Relaxed surfaces of Cu5Au11Pd4 (C2/m)

Miller indices refer to the conventional cell with roughly a = 9.7 Å, b = 5.6 Å, c = 11.9 Å, beta = 105.8°. A slab's termination, or an adsorbate's site, needn't be the most stable one. Unless it was free, the lattice is the bulk crystal's, which may come from another functional.

A (001) slab (11 Au, 5 Cu and 4 Pd atoms), relaxed in RPBE:
20
Lattice="5.707 0 0 -2.8505 4.9441 0 0 0 23.7242" pbc="T T F"
Au 4.265 0.833 7.122
Au 1.443 0.831 7.189
Au 2.858 3.279 7.189
Cu -0.028 3.313 7.36
Au -0.041 1.662 9.56
Cu 2.848 1.652 9.586
Pd -1.456 4.139 9.573
Au 1.396 4.149 9.56
Cu 0 0 11.862
Pd 2.853 0 11.862
Pd -1.425 2.472 11.862
Au 1.428 2.472 11.862
Cu 0.008 3.293 14.138
Au 1.46 0.795 14.164
Pd 4.313 0.805 14.152
Au 2.897 3.282 14.164
Cu 2.884 1.631 16.365
Au -0.001 1.665 16.535
Au 1.413 4.113 16.535
Au -1.409 4.111 16.602

A (001) slab with H added as an adsorbate (33 Au, 15 Cu, 1 H and 12 Pd atoms), relaxed in RPBE with the first 36 atoms held:
61
Lattice="-8.5575 4.9441 0 -0.0059 -9.8881 0 0 0 23.7242" pbc="T T F"
Au -2.855 -6.609 5.939
Au -7.12 -4.113 5.939
Au -4.298 -4.111 5.872
Au -1.413 -4.113 5.939
Au -5.706 -1.665 5.939
Au -7.149 0.833 5.872
Au -4.264 0.831 5.939
Au -1.442 0.833 5.872
Au -8.556 3.279 5.939
Cu -0.034 -6.575 6.11
Cu -2.884 -1.631 6.11
Cu -5.735 3.313 6.11
Au -0.047 -8.226 8.31
Au -4.317 -5.739 8.31
Pd -1.462 -5.75 8.323
Cu -5.715 -3.293 8.336
Au -2.897 -3.282 8.31
Cu -0.008 -3.293 8.336
Au -7.167 -0.795 8.31
Pd -4.313 -0.805 8.323
Au -1.46 -0.795 8.31
Au -5.748 1.662 8.31
Cu -2.859 1.652 8.336
Pd -7.163 4.139 8.323
Pd -1.431 -7.416 10.612
Pd -5.71 -4.944 10.612
Cu -2.856 -4.944 10.612
Pd -0.003 -4.944 10.612
Au -7.135 -2.472 10.612
Pd -4.282 -2.472 10.612
Au -1.428 -2.472 10.612
Cu -5.707 0 10.612
Pd -2.853 0 10.612
Cu 0 0 10.612
Pd -7.132 2.472 10.612
Au -4.279 2.472 10.612
Pd -1.401 -9.066 12.91
Cu -5.712 -6.584 12.881
Au -2.829 -6.597 12.907
Cu -0.013 -6.587 12.862
Au -7.118 -4.141 12.904
Pd -4.275 -4.124 12.911
Au -1.41 -4.142 12.907
Au -5.681 -1.653 12.904
Cu -2.862 -1.651 12.881
Pd -7.116 0.798 12.91
Au -4.256 0.799 12.902
Au -8.525 3.288 12.902
Cu -2.824 -8.251 15.105
Cu -8.533 1.624 15.105
Cu -5.691 -3.306 15.158
Au -0.039 -8.253 15.321
Au -4.307 -5.77 15.283
Au -1.425 -5.771 15.324
Au -2.865 -3.275 15.283
Au -7.14 -0.788 15.321
Au -4.24 -0.813 15.325
Au -1.44 -0.843 15.273
Au -5.695 1.669 15.273
Au -7.12 4.08 15.325
H -7.063 -2.514 16.065

A (001) slab with H added as an adsorbate (33 Au, 15 Cu, 1 H and 12 Pd atoms), relaxed in RPBE with the first 36 atoms held:
61
Lattice="-8.5575 4.9441 0 -0.0059 -9.8881 0 0 0 23.7242" pbc="T T F"
Au -2.855 -6.609 5.939
Au -7.12 -4.113 5.939
Au -4.298 -4.111 5.872
Au -1.413 -4.113 5.939
Au -5.706 -1.665 5.939
Au -7.149 0.833 5.872
Au -4.264 0.831 5.939
Au -1.442 0.833 5.872
Au -8.556 3.279 5.939
Cu -0.034 -6.575 6.11
Cu -2.884 -1.631 6.11
Cu -5.735 3.313 6.11
Au -0.047 -8.226 8.31
Au -4.317 -5.739 8.31
Pd -1.462 -5.75 8.323
Cu -5.715 -3.293 8.336
Au -2.897 -3.282 8.31
Cu -0.008 -3.293 8.336
Au -7.167 -0.795 8.31
Pd -4.313 -0.805 8.323
Au -1.46 -0.795 8.31
Au -5.748 1.662 8.31
Cu -2.859 1.652 8.336
Pd -7.163 4.139 8.323
Pd -1.431 -7.416 10.612
Pd -5.71 -4.944 10.612
Cu -2.856 -4.944 10.612
Pd -0.003 -4.944 10.612
Au -7.135 -2.472 10.612
Pd -4.282 -2.472 10.612
Au -1.428 -2.472 10.612
Cu -5.707 0 10.612
Pd -2.853 0 10.612
Cu 0 0 10.612
Pd -7.132 2.472 10.612
Au -4.279 2.472 10.612
Cu -5.707 -6.592 12.883
Au -2.807 -6.599 12.905
Au -7.102 -4.162 12.925
Pd -4.247 -4.132 12.883
Au -1.388 -4.13 12.925
Au -5.678 -1.662 12.907
Cu -8.555 -1.647 12.881
Cu -2.846 -1.642 12.887
Pd -7.105 0.819 12.899
Au -4.253 0.799 12.899
Pd -1.4 0.801 12.901
Au -8.519 3.298 12.89
Cu -5.694 -3.326 15.108
Cu -2.81 1.623 15.099
Cu -8.509 1.658 15.158
Au -0.009 -8.194 15.267
Au -4.301 -5.771 15.259
Au -1.419 -5.762 15.336
Au -2.896 -3.281 15.275
Au -7.149 -0.812 15.275
Au -4.265 -0.836 15.32
Au -1.458 -0.821 15.333
Au -5.669 1.662 15.271
Au -7.092 -5.765 15.429
H -8.555 3.174 16.117

A (001) slab with H added as an adsorbate (33 Au, 15 Cu, 1 H and 12 Pd atoms), relaxed in RPBE with the first 36 atoms held:
61
Lattice="-8.5575 4.9441 0 -0.0059 -9.8881 0 0 0 23.7242" pbc="T T F"
Au -2.855 -6.609 5.939
Au -7.12 -4.113 5.939
Au -4.298 -4.111 5.872
Au -1.413 -4.113 5.939
Au -5.706 -1.665 5.939
Au -7.149 0.833 5.872
Au -4.264 0.831 5.939
Au -1.442 0.833 5.872
Au -8.556 3.279 5.939
Cu -0.034 -6.575 6.11
Cu -2.884 -1.631 6.11
Cu -5.735 3.313 6.11
Au -0.047 -8.226 8.31
Au -4.317 -5.739 8.31
Pd -1.462 -5.75 8.323
Cu -5.715 -3.293 8.336
Au -2.897 -3.282 8.31
Cu -0.008 -3.293 8.336
Au -7.167 -0.795 8.31
Pd -4.313 -0.805 8.323
Au -1.46 -0.795 8.31
Au -5.748 1.662 8.31
Cu -2.859 1.652 8.336
Pd -7.163 4.139 8.323
Pd -1.431 -7.416 10.612
Pd -5.71 -4.944 10.612
Cu -2.856 -4.944 10.612
Pd -0.003 -4.944 10.612
Au -7.135 -2.472 10.612
Pd -4.282 -2.472 10.612
Au -1.428 -2.472 10.612
Cu -5.707 0 10.612
Pd -2.853 0 10.612
Cu 0 0 10.612
Pd -7.132 2.472 10.612
Au -4.279 2.472 10.612
Pd -1.405 -9.078 12.885
Au -2.785 -6.601 12.949
Au -7.104 -4.153 12.906
Au -1.388 -4.176 12.944
Pd -4.243 -4.144 12.876
Cu -8.556 -1.651 12.867
Au -5.664 -1.661 12.907
Cu -2.849 -1.653 12.88
Pd -7.109 0.806 12.886
Au -4.253 0.81 12.902
Au -8.533 3.279 12.902
Cu -5.698 3.292 12.879
Cu -5.7 -3.304 15.1
Cu -2.849 1.61 15.109
Cu -8.527 1.661 15.109
Au -0.021 -8.221 15.242
Au -7.16 -0.824 15.244
Au -4.353 -5.75 15.257
Au -2.908 -3.249 15.257
Au -4.284 -0.803 15.348
Au -1.467 -0.824 15.277
Au -5.728 1.679 15.278
Au -7.152 4.111 15.347
Au -1.457 -5.753 15.445
H -1.162 -5.891 17.016

A (001) slab with O added as an adsorbate (33 Au, 15 Cu, 1 O and 12 Pd atoms), relaxed in RPBE with the first 36 atoms held:
61
Lattice="-8.5575 4.9441 0 -0.0059 -9.8881 0 0 0 23.7242" pbc="T T F"
Au -2.855 -6.609 5.939
Au -7.12 -4.113 5.939
Au -4.298 -4.111 5.872
Au -1.413 -4.113 5.939
Au -5.706 -1.665 5.939
Au -7.149 0.833 5.872
Au -4.264 0.831 5.939
Au -1.442 0.833 5.872
Au -8.556 3.279 5.939
Cu -0.034 -6.575 6.11
Cu -2.884 -1.631 6.11
Cu -5.735 3.313 6.11
Au -0.047 -8.226 8.31
Au -4.317 -5.739 8.31
Pd -1.462 -5.75 8.323
Cu -5.715 -3.293 8.336
Au -2.897 -3.282 8.31
Cu -0.008 -3.293 8.336
Au -7.167 -0.795 8.31
Pd -4.313 -0.805 8.323
Au -1.46 -0.795 8.31
Au -5.748 1.662 8.31
Cu -2.859 1.652 8.336
Pd -7.163 4.139 8.323
Pd -1.431 -7.416 10.612
Pd -5.71 -4.944 10.612
Cu -2.856 -4.944 10.612
Pd -0.003 -4.944 10.612
Au -7.135 -2.472 10.612
Pd -4.282 -2.472 10.612
Au -1.428 -2.472 10.612
Cu -5.707 0 10.612
Pd -2.853 0 10.612
Cu 0 0 10.612
Pd -7.132 2.472 10.612
Au -4.279 2.472 10.612
Pd -1.411 -9.066 12.915
Cu -5.709 -6.57 12.879
Au -2.826 -6.603 12.897
Au -7.118 -4.125 12.931
Pd -4.268 -4.129 12.911
Au -1.404 -4.141 12.897
Cu -8.558 -1.65 12.888
Au -5.694 -1.661 12.931
Cu -2.873 -1.661 12.879
Pd -7.121 0.807 12.915
Au -4.268 0.791 12.882
Au -8.524 3.302 12.882
Cu -8.514 1.641 15.102
Cu -2.824 1.613 15.102
Cu -5.561 -3.382 15.229
Au -4.267 -5.795 15.284
Au -1.413 -5.778 15.289
Au -2.824 -3.297 15.284
Au -1.425 -0.892 15.268
Au -4.203 -0.803 15.293
Au -5.646 1.68 15.268
Au -7.111 4.043 15.293
Au -0.132 -8.299 15.353
Au -7.146 -0.684 15.353
O -6.886 -2.616 16.342

A (001) slab with O added as an adsorbate (33 Au, 15 Cu, 1 O and 12 Pd atoms), relaxed in RPBE with the first 36 atoms held:
61
Lattice="-8.5575 4.9441 0 -0.0059 -9.8881 0 0 0 23.7242" pbc="T T F"
Au -2.855 -6.609 5.939
Au -7.12 -4.113 5.939
Au -4.298 -4.111 5.872
Au -1.413 -4.113 5.939
Au -5.706 -1.665 5.939
Au -7.149 0.833 5.872
Au -4.264 0.831 5.939
Au -1.442 0.833 5.872
Au -8.556 3.279 5.939
Cu -0.034 -6.575 6.11
Cu -2.884 -1.631 6.11
Cu -5.735 3.313 6.11
Au -0.047 -8.226 8.31
Au -4.317 -5.739 8.31
Pd -1.462 -5.75 8.323
Cu -5.715 -3.293 8.336
Au -2.897 -3.282 8.31
Cu -0.008 -3.293 8.336
Au -7.167 -0.795 8.31
Pd -4.313 -0.805 8.323
Au -1.46 -0.795 8.31
Au -5.748 1.662 8.31
Cu -2.859 1.652 8.336
Pd -7.163 4.139 8.323
Pd -1.431 -7.416 10.612
Pd -5.71 -4.944 10.612
Cu -2.856 -4.944 10.612
Pd -0.003 -4.944 10.612
Au -7.135 -2.472 10.612
Pd -4.282 -2.472 10.612
Au -1.428 -2.472 10.612
Cu -5.707 0 10.612
Pd -2.853 0 10.612
Cu 0 0 10.612
Pd -7.132 2.472 10.612
Au -4.279 2.472 10.612
Au -2.811 -6.596 12.891
Au -7.11 -4.176 12.926
Pd -4.249 -4.133 12.871
Au -1.39 -4.123 12.926
Au -5.679 -1.669 12.895
Cu -8.559 -1.643 12.875
Cu -2.841 -1.633 12.897
Pd -7.112 0.811 12.892
Au -4.264 0.799 12.883
Pd -1.416 0.792 12.904
Au -8.527 3.288 12.942
Cu -5.716 3.299 12.887
Cu -5.683 -3.319 15.104
Cu -2.855 1.642 15.094
Au -2.922 -3.244 15.24
Cu -8.49 1.524 15.223
Au -5.665 1.694 15.232
Au -0.028 -8.174 15.259
Au -4.268 -5.757 15.251
Au -1.431 -5.764 15.317
Au -7.148 -0.836 15.256
Au -4.321 -0.817 15.316
Au -1.548 -0.69 15.412
Au -7.027 -5.637 15.487
O -0.02 -1.944 16.383
